Relaxed structures from a DFT study of SiH3 adsorbed on Si-terminated CoSi2(111) precovered with 3.6 CO per nm²

They can include metastable forms and reference structures, such as a clean host or a free molecule. Learned potentials proposed many of the starting structures, and made any amorphous part.

A slab (C4Co36H3O4Si73), relaxed in rev-vdW-DF2 with the first 54 atoms held:
120
Lattice="11.3475 0 0 -5.6737 9.8272 0 0 0 27.5" pbc="T T F"
Si 0 2.184 6
Si 3.783 2.184 6
Si 7.565 2.184 6
Si -1.891 5.46 6
Si 1.891 5.46 6
Si 5.674 5.46 6
Si -3.782 8.735 6
Si 0 8.735 6
Si 3.783 8.735 6
Co 1.891 1.092 6.772
Co 5.674 1.092 6.772
Co 9.456 1.092 6.772
Co 0 4.368 6.772
Co 3.783 4.368 6.772
Co 7.565 4.368 6.772
Co -1.891 7.643 6.772
Co 1.891 7.643 6.772
Co 5.674 7.643 6.772
Si 0 0 7.544
Si 3.783 0 7.544
Si 7.565 0 7.544
Si -1.891 3.276 7.544
Si 1.891 3.276 7.544
Si 5.674 3.276 7.544
Si -3.783 6.552 7.544
Si 0 6.552 7.544
Si 3.783 6.552 7.544
Si 1.891 1.092 9.088
Si 5.674 1.092 9.088
Si 9.456 1.092 9.088
Si 0 4.368 9.088
Si 3.783 4.368 9.088
Si 7.565 4.368 9.088
Si -1.891 7.643 9.088
Si 1.891 7.643 9.088
Si 5.674 7.643 9.088
Co 0 0 9.861
Co 3.783 0 9.861
Co 7.565 0 9.861
Co -1.891 3.276 9.861
Co 1.891 3.276 9.861
Co 5.674 3.276 9.861
Co -3.783 6.552 9.861
Co 0 6.552 9.861
Co 3.783 6.552 9.861
Si 0 2.184 10.633
Si 3.783 2.184 10.633
Si 7.565 2.184 10.633
Si -1.891 5.46 10.633
Si 1.891 5.46 10.633
Si 5.674 5.46 10.633
Si -3.782 8.735 10.633
Si 0 8.735 10.633
Si 3.783 8.735 10.633
Si 3.785 0.017 12.171
Si 7.551 0.028 12.162
Si -1.89 3.273 12.162
Si 1.873 3.301 12.161
Si 5.644 3.271 12.161
Si -0.014 6.539 12.171
Si 3.785 6.554 12.16
Si 7.532 6.569 12.171
Si 5.642 9.826 12.162
Co -1.926 5.456 12.945
Co 0.005 8.732 12.944
Co -3.798 8.765 12.944
Co -0.005 2.176 12.966
Co 3.746 2.205 13.002
Co 7.557 2.209 12.966
Co 5.657 5.443 13.001
Co 1.897 5.478 13.002
Co 3.748 8.743 12.968
Si 1.871 1.102 13.711
Si 5.66 1.098 13.686
Si 9.438 1.102 13.713
Si -0.021 4.376 13.687
Si 3.765 4.377 13.743
Si 7.548 4.374 13.71
Si -1.908 7.653 13.672
Si 1.876 7.654 13.711
Si 5.657 7.656 13.687
Si -0.014 2.154 15.237
Si 7.569 2.232 15.236
Si -1.97 5.462 15.216
Si 0.01 8.71 15.214
Si -3.792 8.799 15.215
Si 3.712 8.76 15.238
Si 3.718 2.193 15.281
Si 5.669 5.443 15.281
Si 1.881 5.508 15.282
Co 5.653 1.1 15.999
Co -0.036 4.379 16.001
Co -1.917 7.658 15.992
Co 5.65 7.666 16
Co 9.429 1.108 16.156
Co 1.871 1.106 16.374
Co 3.753 4.383 16.396
Co 7.53 4.388 16.375
Co 1.861 7.65 16.376
Si 7.502 0.078 16.622
Si 5.655 3.181 16.643
Si -1.845 3.292 16.624
Si 1.766 3.334 16.64
Si -0.132 6.512 16.636
Si 3.845 6.629 16.643
Si -3.799 6.683 16.636
Si -1.819 9.775 16.639
Si 5.61 9.777 16.622
C 1.994 1.046 18.114
C 3.744 4.386 18.143
C 7.508 4.524 18.115
C 1.739 7.585 18.116
Si 9.429 1.108 18.526
H -0.711 1.78 19.114
H 8.244 1.819 19.114
H 3.733 9.553 19.115
O 2.075 1.014 19.273
O 3.735 4.39 19.305
O 7.482 4.614 19.273
O 1.663 7.535 19.274

A slab (C4Co36H3O4Si73), relaxed in rev-vdW-DF2 with the first 54 atoms held:
120
Lattice="11.3475 0 0 -5.6737 9.8272 0 0 0 27.5" pbc="T T F"
Si 0 2.184 6
Si 3.783 2.184 6
Si 7.565 2.184 6
Si -1.891 5.46 6
Si 1.891 5.46 6
Si 5.674 5.46 6
Si -3.782 8.735 6
Si 0 8.735 6
Si 3.783 8.735 6
Co 1.891 1.092 6.772
Co 5.674 1.092 6.772
Co 9.456 1.092 6.772
Co 0 4.368 6.772
Co 3.783 4.368 6.772
Co 7.565 4.368 6.772
Co -1.891 7.643 6.772
Co 1.891 7.643 6.772
Co 5.674 7.643 6.772
Si 0 0 7.544
Si 3.783 0 7.544
Si 7.565 0 7.544
Si -1.891 3.276 7.544
Si 1.891 3.276 7.544
Si 5.674 3.276 7.544
Si -3.783 6.552 7.544
Si 0 6.552 7.544
Si 3.783 6.552 7.544
Si 1.891 1.092 9.088
Si 5.674 1.092 9.088
Si 9.456 1.092 9.088
Si 0 4.368 9.088
Si 3.783 4.368 9.088
Si 7.565 4.368 9.088
Si -1.891 7.643 9.088
Si 1.891 7.643 9.088
Si 5.674 7.643 9.088
Co 0 0 9.861
Co 3.783 0 9.861
Co 7.565 0 9.861
Co -1.891 3.276 9.861
Co 1.891 3.276 9.861
Co 5.674 3.276 9.861
Co -3.783 6.552 9.861
Co 0 6.552 9.861
Co 3.783 6.552 9.861
Si 0 2.184 10.633
Si 3.783 2.184 10.633
Si 7.565 2.184 10.633
Si -1.891 5.46 10.633
Si 1.891 5.46 10.633
Si 5.674 5.46 10.633
Si -3.782 8.735 10.633
Si 0 8.735 10.633
Si 3.783 8.735 10.633
Si 11.329 0.026 12.159
Si 1.898 3.28 12.162
Si 5.644 3.292 12.172
Si 9.445 3.263 12.172
Si 3.753 6.548 12.16
Si -3.778 6.568 12.17
Si -0.012 6.575 12.166
Si -1.915 9.819 12.162
Si 1.893 9.823 12.161
Co 7.533 2.179 12.942
Co -1.883 5.454 12.943
Co 5.661 5.489 12.944
Co 0.01 2.205 12.997
Co 3.772 2.164 12.999
Co 1.859 5.467 12.972
Co 3.779 8.726 12.966
Co -3.819 8.756 12.996
Co -0.002 8.752 12.974
Si 1.877 1.1 13.739
Si 5.664 1.093 13.714
Si 9.438 1.1 13.682
Si -0.014 4.38 13.729
Si 3.768 4.378 13.688
Si 7.55 4.373 13.673
Si -1.906 7.648 13.681
Si 1.877 7.651 13.718
Si 5.655 7.651 13.708
Si 7.489 2.188 15.214
Si -1.9 5.435 15.211
Si 1.82 5.487 15.245
Si 5.673 5.52 15.215
Si 3.776 8.711 15.234
Si 0.004 8.766 15.249
Si -0.004 2.232 15.272
Si 3.79 2.165 15.277
Si -3.846 8.741 15.276
Co 9.433 1.109 15.996
Co 3.762 4.389 16
Co 7.538 4.38 15.996
Co -1.922 7.651 15.983
Co 1.879 7.662 16.169
Co 1.869 1.11 16.387
Co 5.649 1.103 16.372
Co -0.027 4.381 16.357
Co 5.655 7.662 16.375
Si 7.631 0.024 16.621
Si 11.233 0.063 16.633
Si 9.324 3.239 16.633
Si 1.961 3.35 16.63
Si 5.658 3.403 16.645
Si 3.735 6.499 16.606
Si -1.908 9.725 16.636
Si -3.711 6.502 16.655
Si -0.093 6.625 16.701
C 1.875 1.098 18.133
C 5.605 1.205 18.112
C -0.116 4.203 18.09
C 5.671 7.63 18.116
H 0.045 6.816 18.445
Si 1.553 7.465 18.389
O -0.156 4.098 19.248
H 2.219 6.415 19.222
O 1.879 1.089 19.296
O 5.567 1.27 19.273
O 5.66 7.615 19.28
H 1.215 8.618 19.279

A slab (C4Co36H3O4Si73), relaxed in rev-vdW-DF2 with the first 54 atoms held:
120
Lattice="11.3475 0 0 -5.6737 9.8272 0 0 0 27.5" pbc="T T F"
Si 0 2.184 6
Si 3.783 2.184 6
Si 7.565 2.184 6
Si -1.891 5.46 6
Si 1.891 5.46 6
Si 5.674 5.46 6
Si -3.782 8.735 6
Si 0 8.735 6
Si 3.783 8.735 6
Co 1.891 1.092 6.772
Co 5.674 1.092 6.772
Co 9.456 1.092 6.772
Co 0 4.368 6.772
Co 3.783 4.368 6.772
Co 7.565 4.368 6.772
Co -1.891 7.643 6.772
Co 1.891 7.643 6.772
Co 5.674 7.643 6.772
Si 0 0 7.544
Si 3.783 0 7.544
Si 7.565 0 7.544
Si -1.891 3.276 7.544
Si 1.891 3.276 7.544
Si 5.674 3.276 7.544
Si -3.783 6.552 7.544
Si 0 6.552 7.544
Si 3.783 6.552 7.544
Si 1.891 1.092 9.088
Si 5.674 1.092 9.088
Si 9.456 1.092 9.088
Si 0 4.368 9.088
Si 3.783 4.368 9.088
Si 7.565 4.368 9.088
Si -1.891 7.643 9.088
Si 1.891 7.643 9.088
Si 5.674 7.643 9.088
Co 0 0 9.861
Co 3.783 0 9.861
Co 7.565 0 9.861
Co -1.891 3.276 9.861
Co 1.891 3.276 9.861
Co 5.674 3.276 9.861
Co -3.783 6.552 9.861
Co 0 6.552 9.861
Co 3.783 6.552 9.861
Si 0 2.184 10.633
Si 3.783 2.184 10.633
Si 7.565 2.184 10.633
Si -1.891 5.46 10.633
Si 1.891 5.46 10.633
Si 5.674 5.46 10.633
Si -3.782 8.735 10.633
Si 0 8.735 10.633
Si 3.783 8.735 10.633
Si -3.796 6.575 12.145
Si 7.553 0.006 12.184
Si -1.896 3.293 12.167
Si 1.879 3.298 12.169
Si 5.653 3.292 12.167
Si -0.032 6.553 12.154
Si 3.786 6.553 12.154
Si -1.903 9.814 12.171
Si 5.661 9.814 12.171
Co -0.001 2.183 12.928
Co 3.758 2.183 12.93
Co 1.877 5.489 12.942
Co 7.552 2.211 12.95
Co -1.927 5.479 12.994
Co 5.682 5.479 12.994
Co -3.795 8.734 13.032
Co -0.012 8.717 12.999
Co 3.772 8.717 13.001
Si 1.876 1.109 13.717
Si 5.657 1.101 13.69
Si 9.445 1.101 13.688
Si -0.01 4.374 13.674
Si 3.763 4.375 13.673
Si 7.55 4.375 13.709
Si -1.903 7.649 13.731
Si 1.878 7.65 13.726
Si 5.659 7.648 13.73
Si 0.012 2.212 15.194
Si 3.723 2.213 15.197
Si 7.542 2.252 15.229
Si 1.867 5.512 15.204
Si -1.921 5.452 15.262
Si 5.655 5.453 15.262
Si -0.004 8.725 15.286
Si 3.739 8.725 15.286
Si -3.805 8.776 15.301
Co 5.649 1.113 16.004
Co 9.435 1.113 16.002
Co -0.019 4.388 15.994
Co 3.754 4.389 15.992
Co 1.866 1.107 16.185
Co 7.54 4.383 16.371
Co -1.913 7.662 16.398
Co 1.865 7.672 16.38
Co 5.645 7.662 16.4
Si 3.808 0.105 16.625
Si 11.277 0.103 16.622
Si 7.541 6.562 16.583
Si 7.544 0.144 16.657
Si -1.811 3.232 16.654
Si 5.548 3.233 16.653
Si 1.87 3.367 16.681
Si -0.011 6.454 16.665
Si 3.746 6.455 16.666
C 7.541 4.324 18.113
C -1.912 7.728 18.14
C 5.638 7.731 18.142
C 1.862 7.759 18.124
Si 1.844 1.542 18.409
H 1.884 3.163 18.469
H 0.613 1.376 19.245
H 3.039 1.309 19.281
O 7.54 4.307 19.275
O -1.929 7.769 19.302
O 1.858 7.798 19.287
O 5.65 7.773 19.304

A slab (C4Co36H3O4Si73), relaxed in rev-vdW-DF2 with the first 54 atoms held:
120
Lattice="11.3475 0 0 -5.6737 9.8272 0 0 0 27.5" pbc="T T F"
Si 0 2.184 6
Si 3.783 2.184 6
Si 7.565 2.184 6
Si -1.891 5.46 6
Si 1.891 5.46 6
Si 5.674 5.46 6
Si -3.782 8.735 6
Si 0 8.735 6
Si 3.783 8.735 6
Co 1.891 1.092 6.772
Co 5.674 1.092 6.772
Co 9.456 1.092 6.772
Co 0 4.368 6.772
Co 3.783 4.368 6.772
Co 7.565 4.368 6.772
Co -1.891 7.643 6.772
Co 1.891 7.643 6.772
Co 5.674 7.643 6.772
Si 0 0 7.544
Si 3.783 0 7.544
Si 7.565 0 7.544
Si -1.891 3.276 7.544
Si 1.891 3.276 7.544
Si 5.674 3.276 7.544
Si -3.783 6.552 7.544
Si 0 6.552 7.544
Si 3.783 6.552 7.544
Si 1.891 1.092 9.088
Si 5.674 1.092 9.088
Si 9.456 1.092 9.088
Si 0 4.368 9.088
Si 3.783 4.368 9.088
Si 7.565 4.368 9.088
Si -1.891 7.643 9.088
Si 1.891 7.643 9.088
Si 5.674 7.643 9.088
Co 0 0 9.861
Co 3.783 0 9.861
Co 7.565 0 9.861
Co -1.891 3.276 9.861
Co 1.891 3.276 9.861
Co 5.674 3.276 9.861
Co -3.783 6.552 9.861
Co 0 6.552 9.861
Co 3.783 6.552 9.861
Si 0 2.184 10.633
Si 3.783 2.184 10.633
Si 7.565 2.184 10.633
Si -1.891 5.46 10.633
Si 1.891 5.46 10.633
Si 5.674 5.46 10.633
Si -3.782 8.735 10.633
Si 0 8.735 10.633
Si 3.783 8.735 10.633
Si -0.009 0.026 12.164
Si 1.899 3.266 12.157
Si 5.649 3.287 12.182
Si 9.444 3.261 12.178
Si 3.756 6.549 12.169
Si -3.775 6.566 12.181
Si -0.011 6.575 12.168
Si -1.917 9.824 12.167
Si 1.893 9.825 12.169
Co 1.862 5.446 12.937
Co -1.878 5.452 12.945
Co 5.663 5.49 12.942
Co 0.018 2.204 12.986
Co 3.769 2.164 12.985
Co 7.533 2.176 12.956
Co 3.788 8.732 12.95
Co -3.816 8.753 12.991
Co -0.011 8.764 12.954
Si 5.661 1.096 13.743
Si 9.447 1.099 13.668
Si -0.006 4.374 13.722
Si 3.769 4.378 13.684
Si 7.554 4.373 13.682
Si -1.899 7.649 13.689
Si 1.878 7.645 13.665
Si 5.652 7.655 13.74
Si 1.878 1.099 13.75
Si -1.857 5.439 15.225
Si 1.829 5.469 15.211
Si 5.655 5.526 15.222
Si 3.751 8.723 15.243
Si 0.026 8.797 15.244
Si 7.496 2.144 15.254
Si -0.001 2.229 15.271
Si 3.768 2.176 15.261
Si -3.84 8.738 15.27
Co 9.445 1.111 15.946
Co 3.764 4.385 15.993
Co 7.549 4.375 15.987
Co -1.907 7.647 15.993
Co 1.869 7.634 15.957
Co 5.614 1.126 16.315
Co 5.67 7.649 16.342
Co 1.868 1.105 16.37
Co -0.018 4.37 16.356
Si 11.22 0.053 16.629
Si 9.342 3.231 16.626
Si 1.964 3.351 16.642
Si 5.664 3.414 16.625
Si -3.696 6.489 16.631
Si 3.674 6.521 16.646
Si -0.009 6.661 16.642
Si -1.915 9.721 16.624
Si 1.949 9.792 16.803
C 5.44 1.29 18.044
C 1.84 1.086 18.12
C -0.079 4.377 18.101
C 5.818 7.546 18.084
Si 2.366 9.543 19.107
O 5.286 1.398 19.194
O 5.928 7.481 19.239
H 3.645 8.783 19.203
O 1.815 1.073 19.281
O -0.11 4.377 19.262
H 8.205 1.043 19.773
H 1.275 8.767 19.772

A slab (C4Co36H3O4Si73), relaxed in rev-vdW-DF2 with the first 54 atoms held:
120
Lattice="11.3475 0 0 -5.6737 9.8272 0 0 0 27.5" pbc="T T F"
Si 0 2.184 6
Si 3.783 2.184 6
Si 7.565 2.184 6
Si -1.891 5.46 6
Si 1.891 5.46 6
Si 5.674 5.46 6
Si -3.782 8.735 6
Si 0 8.735 6
Si 3.783 8.735 6
Co 1.891 1.092 6.772
Co 5.674 1.092 6.772
Co 9.456 1.092 6.772
Co 0 4.368 6.772
Co 3.783 4.368 6.772
Co 7.565 4.368 6.772
Co -1.891 7.643 6.772
Co 1.891 7.643 6.772
Co 5.674 7.643 6.772
Si 0 0 7.544
Si 3.783 0 7.544
Si 7.565 0 7.544
Si -1.891 3.276 7.544
Si 1.891 3.276 7.544
Si 5.674 3.276 7.544
Si -3.783 6.552 7.544
Si 0 6.552 7.544
Si 3.783 6.552 7.544
Si 1.891 1.092 9.088
Si 5.674 1.092 9.088
Si 9.456 1.092 9.088
Si 0 4.368 9.088
Si 3.783 4.368 9.088
Si 7.565 4.368 9.088
Si -1.891 7.643 9.088
Si 1.891 7.643 9.088
Si 5.674 7.643 9.088
Co 0 0 9.861
Co 3.783 0 9.861
Co 7.565 0 9.861
Co -1.891 3.276 9.861
Co 1.891 3.276 9.861
Co 5.674 3.276 9.861
Co -3.783 6.552 9.861
Co 0 6.552 9.861
Co 3.783 6.552 9.861
Si 0 2.184 10.633
Si 3.783 2.184 10.633
Si 7.565 2.184 10.633
Si -1.891 5.46 10.633
Si 1.891 5.46 10.633
Si 5.674 5.46 10.633
Si -3.782 8.735 10.633
Si 0 8.735 10.633
Si 3.783 8.735 10.633
Si 5.652 3.278 12.149
Si 3.787 0.015 12.172
Si 7.532 0.016 12.171
Si -1.899 3.299 12.167
Si 1.877 3.302 12.162
Si -0.016 6.542 12.165
Si 3.783 6.554 12.154
Si 7.539 6.561 12.16
Si 5.663 9.818 12.179
Co -0.005 2.19 12.921
Co 3.749 8.734 12.947
Co 3.76 2.21 12.969
Co 7.548 2.215 12.95
Co 5.66 5.444 12.995
Co -1.927 5.48 13.002
Co 1.898 5.48 12.996
Co -3.774 8.741 12.969
Co -0.013 8.718 12.999
Si 1.874 1.102 13.707
Si 5.657 1.103 13.693
Si 9.441 1.104 13.672
Si -0.014 4.373 13.687
Si 3.769 4.375 13.711
Si 7.546 4.375 13.715
Si -1.907 7.653 13.736
Si 1.879 7.653 13.717
Si 5.657 7.655 13.68
Si -0.015 2.169 15.182
Si 3.73 2.237 15.241
Si 7.565 2.244 15.222
Si -3.785 8.774 15.245
Si 3.717 8.763 15.218
Si 5.65 5.422 15.268
Si -1.958 5.462 15.281
Si 1.913 5.483 15.269
Si -0.007 8.727 15.283
Co 5.649 1.109 16.008
Co 9.432 1.111 16
Co -0.021 4.377 16.002
Co 5.648 7.661 15.989
Co 1.868 1.108 16.144
Co 3.757 4.389 16.396
Co 7.539 4.389 16.387
Co -1.913 7.658 16.383
Co 1.863 7.66 16.376
Si 11.28 -0.001 16.607
Si 3.791 0.094 16.621
Si 1.782 3.276 16.631
Si -0.019 6.46 16.622
Si 3.845 6.633 16.63
Si 7.452 6.627 16.633
Si 7.55 0.127 16.651
Si -1.821 3.227 16.659
Si 5.651 3.187 16.655
C 7.591 4.405 18.132
C 3.75 4.469 18.14
C -1.841 7.635 18.128
C 1.842 7.699 18.121
Si 1.771 1.1 18.516
H 0.574 1.822 19.071
H -3.972 9.532 19.07
H 2.975 1.727 19.162
O 7.611 4.42 19.294
O 3.754 4.537 19.299
O -1.785 7.606 19.288
O 1.832 7.713 19.283

A slab (C4Co36O4Si72), relaxed in rev-vdW-DF2 with the first 54 atoms held:
116
Lattice="11.3475 0 0 -5.6737 9.8272 0 0 0 27.5" pbc="T T F"
Si 0 2.184 6
Si 3.783 2.184 6
Si 7.565 2.184 6
Si -1.891 5.46 6
Si 1.891 5.46 6
Si 5.674 5.46 6
Si -3.782 8.735 6
Si 0 8.735 6
Si 3.783 8.735 6
Co 1.891 1.092 6.772
Co 5.674 1.092 6.772
Co 9.456 1.092 6.772
Co 0 4.368 6.772
Co 3.783 4.368 6.772
Co 7.565 4.368 6.772
Co -1.891 7.643 6.772
Co 1.891 7.643 6.772
Co 5.674 7.643 6.772
Si 0 0 7.544
Si 3.783 0 7.544
Si 7.565 0 7.544
Si -1.891 3.276 7.544
Si 1.891 3.276 7.544
Si 5.674 3.276 7.544
Si -3.783 6.552 7.544
Si 0 6.552 7.544
Si 3.783 6.552 7.544
Si 1.891 1.092 9.088
Si 5.674 1.092 9.088
Si 9.456 1.092 9.088
Si 0 4.368 9.088
Si 3.783 4.368 9.088
Si 7.565 4.368 9.088
Si -1.891 7.643 9.088
Si 1.891 7.643 9.088
Si 5.674 7.643 9.088
Co 0 0 9.861
Co 3.783 0 9.861
Co 7.565 0 9.861
Co -1.891 3.276 9.861
Co 1.891 3.276 9.861
Co 5.674 3.276 9.861
Co -3.783 6.552 9.861
Co 0 6.552 9.861
Co 3.783 6.552 9.861
Si 0 2.184 10.633
Si 3.783 2.184 10.633
Si 7.565 2.184 10.633
Si -1.891 5.46 10.633
Si 1.891 5.46 10.633
Si 5.674 5.46 10.633
Si -3.782 8.735 10.633
Si 0 8.735 10.633
Si 3.783 8.735 10.633
Si 3.788 0.015 12.176
Si 7.552 0.024 12.167
Si -1.888 3.274 12.167
Si 1.882 3.304 12.162
Si 5.641 3.274 12.162
Si -0.013 6.539 12.177
Si 3.787 6.545 12.161
Si 7.537 6.568 12.177
Si 5.648 9.824 12.167
Co 0.008 2.181 12.946
Co 7.552 2.212 12.946
Co -1.922 5.454 12.949
Co 0.008 8.73 12.947
Co 3.752 8.731 12.947
Co -3.795 8.764 12.948
Co 3.749 2.203 12.997
Co 5.661 5.442 12.996
Co 1.9 5.478 12.998
Si 1.873 1.101 13.723
Si 5.663 1.097 13.69
Si 9.442 1.1 13.682
Si -0.016 4.373 13.691
Si 7.551 4.372 13.722
Si -1.904 7.651 13.685
Si 1.88 7.653 13.721
Si 5.659 7.654 13.691
Si 3.768 4.376 13.75
Si -0.006 2.156 15.219
Si 7.567 2.233 15.218
Si -1.962 5.447 15.231
Si 0.022 8.721 15.229
Si -3.805 8.801 15.23
Si 3.715 8.754 15.22
Si 3.721 2.19 15.279
Si 5.675 5.444 15.279
Si 1.88 5.509 15.28
Co 5.652 1.1 16.001
Co 9.432 1.107 16.009
Co -0.031 4.38 16.003
Co -1.915 7.657 15.997
Co 5.652 7.662 16.002
Co 1.871 1.105 16.357
Co 3.757 4.381 16.379
Co 7.536 4.385 16.359
Co 1.865 7.653 16.36
Si 5.66 3.18 16.635
Si 1.768 3.333 16.635
Si -0.124 6.515 16.643
Si 3.847 6.629 16.637
Si -3.797 6.676 16.643
Si -1.822 9.777 16.645
Si 7.545 0.113 16.652
Si -1.832 3.237 16.654
Si 5.561 9.793 16.653
C 1.902 1.071 18.101
C 3.761 4.377 18.128
C 7.546 4.433 18.103
C 1.81 7.65 18.104
O 1.92 1.064 19.263
O 3.764 4.375 19.289
O 7.54 4.456 19.265
O 1.786 7.643 19.266
